Relaxed surfaces of LiV2N3 (C2/m)

Miller indices refer to the conventional cell with roughly a = 5.0 Å, b = 8.7 Å, c = 5.0 Å, beta = 109.5°. A slab's termination, or an adsorbate's site, needn't be the most stable one. Unless it was free, the lattice is the bulk crystal's, which may come from another functional.

A (131) slab (12 Li, 36 N and 24 V atoms, net moment 1.3 μB), relaxed in r2SCAN with the first 24 atoms held:
72
Lattice="6.4231 0 0 -2.5834 7.6539 0 0 0 24.8336" pbc="T T F"
V 2.765 0.958 11.337
N 3.518 5.452 11.345
N 0.897 0.315 11.374
Li 0.239 2.249 11.385
N 2.215 2.879 11.414
V 4.106 3.53 11.403
N -0.426 4.18 11.391
Li 1.551 4.811 11.42
N 0.892 6.744 11.431
V 2.814 7.357 11.403
N 4.694 1.607 11.46
V -0.975 6.102 11.468
Li 0.899 0.352 13.448
N 2.866 0.993 13.374
V 2.163 2.898 13.431
N 4.085 3.51 13.403
V -0.471 4.153 13.366
Li 3.426 5.444 13.414
N -1.021 6.074 13.443
V 0.871 6.725 13.431
N 2.762 7.376 13.42
V 4.796 1.643 13.497
N 0.24 2.286 13.46
N 1.459 4.802 13.488
Li 4.215 3.556 7.108
Li -0.963 6.058 7.132
N 4.854 1.54 7.238
N 0.966 0.433 7.335
N 2.2 2.856 7.332
N -0.19 4.092 7.308
N 3.314 5.502 7.278
N 0.995 6.859 7.256
V 2.809 0.98 7.549
V 0.149 2.22 7.547
V 1.64 4.621 7.506
V 2.717 7.316 7.524
N 0.288 2.258 9.286
N 1.568 4.723 9.321
V 0.957 0.155 9.377
N 2.814 0.969 9.388
Li 4.801 1.586 9.432
V 2.391 2.932 9.434
N 4.14 3.501 9.353
V -0.533 4.232 9.445
V 3.523 5.433 9.367
N -1.009 6.071 9.358
Li 0.931 6.668 9.406
N 2.85 7.331 9.37
Li 2.759 1.015 15.402
N 4.747 1.632 15.446
Li 4.047 3.586 15.428
V -0.913 6.022 15.389
V 2.586 7.323 15.4
N 0.85 0.343 15.548
V 0.18 2.446 15.457
N 2.127 2.923 15.464
N -0.437 4.184 15.475
V 1.454 4.822 15.467
N 3.409 5.532 15.513
N 0.837 6.753 15.481
V 0.989 0.38 17.287
V 4.752 1.62 17.285
V 2.26 2.938 17.31
V 3.338 5.633 17.328
N 0.171 2.168 17.498
N -1.256 6.163 17.526
N 2.777 7.399 17.502
N 2.706 1.061 17.595
N 3.982 3.396 17.577
N 1.663 4.752 17.555
Li -0.483 4.196 17.701
Li 0.762 6.698 17.726

A (10-1) slab (12 Li, 36 N and 24 V atoms, net moment 2.2 μB), relaxed in r2SCAN with the first 24 atoms held:
72
Lattice="5.759 0 0 0 8.5749 0 0 0 24.7034" pbc="T T F"
N 1.391 0 11.333
Li 2.912 1.405 11.342
V 0.032 1.521 11.342
N 1.46 2.887 11.319
V 0.032 4.287 11.342
V 2.912 4.287 11.342
N 1.46 5.688 11.319
V 0.032 7.054 11.342
Li 2.912 7.17 11.342
N 4.433 0 11.351
N 4.364 2.887 11.365
N 4.364 5.688 11.365
N 0.036 1.401 13.338
N 0.036 7.174 13.338
V 1.488 0 13.361
V 4.368 0 13.361
N 2.94 1.401 13.385
V 4.368 2.766 13.361
Li 1.488 2.882 13.361
N 3.009 4.287 13.371
N 5.726 4.287 13.352
Li 1.488 5.692 13.361
V 4.368 5.809 13.361
N 2.94 7.174 13.385
Li 5.696 1.419 7.084
Li 5.696 7.156 7.084
N 1.582 0 7.233
N 4.219 2.942 7.178
N 4.219 5.633 7.178
N 4.16 0 7.316
N 1.443 2.918 7.252
N 1.443 5.656 7.252
V 2.843 1.387 7.453
V 0.06 4.287 7.462
V 2.996 4.287 7.498
V 2.843 7.188 7.453
N 2.864 1.374 9.263
N 5.755 1.426 9.285
V 1.356 2.731 9.296
Li 4.294 2.852 9.332
N 0.059 4.287 9.317
N 2.827 4.287 9.294
Li 4.294 5.723 9.332
V 1.356 5.844 9.296
N 5.755 7.149 9.285
N 2.864 7.201 9.263
V 4.51 0 9.385
V 1.369 0 9.452
V 3.031 4.287 15.251
V 5.649 4.287 15.319
N 1.573 0 15.409
N 4.341 0 15.386
Li 0.106 1.435 15.371
V 3.045 1.556 15.407
N 1.536 2.914 15.441
N 4.404 2.861 15.418
N 1.536 5.661 15.441
N 4.404 5.714 15.418
V 3.045 7.019 15.407
Li 0.106 7.139 15.371
V 1.404 0 17.205
V 4.34 0 17.241
V 1.557 2.901 17.25
V 1.557 5.674 17.25
N 0.24 4.287 17.387
N 0.181 1.345 17.525
N 2.957 1.369 17.452
N 2.818 4.287 17.471
N 0.181 7.23 17.525
N 2.957 7.206 17.452
Li 4.464 2.869 17.619
Li 4.464 5.706 17.619
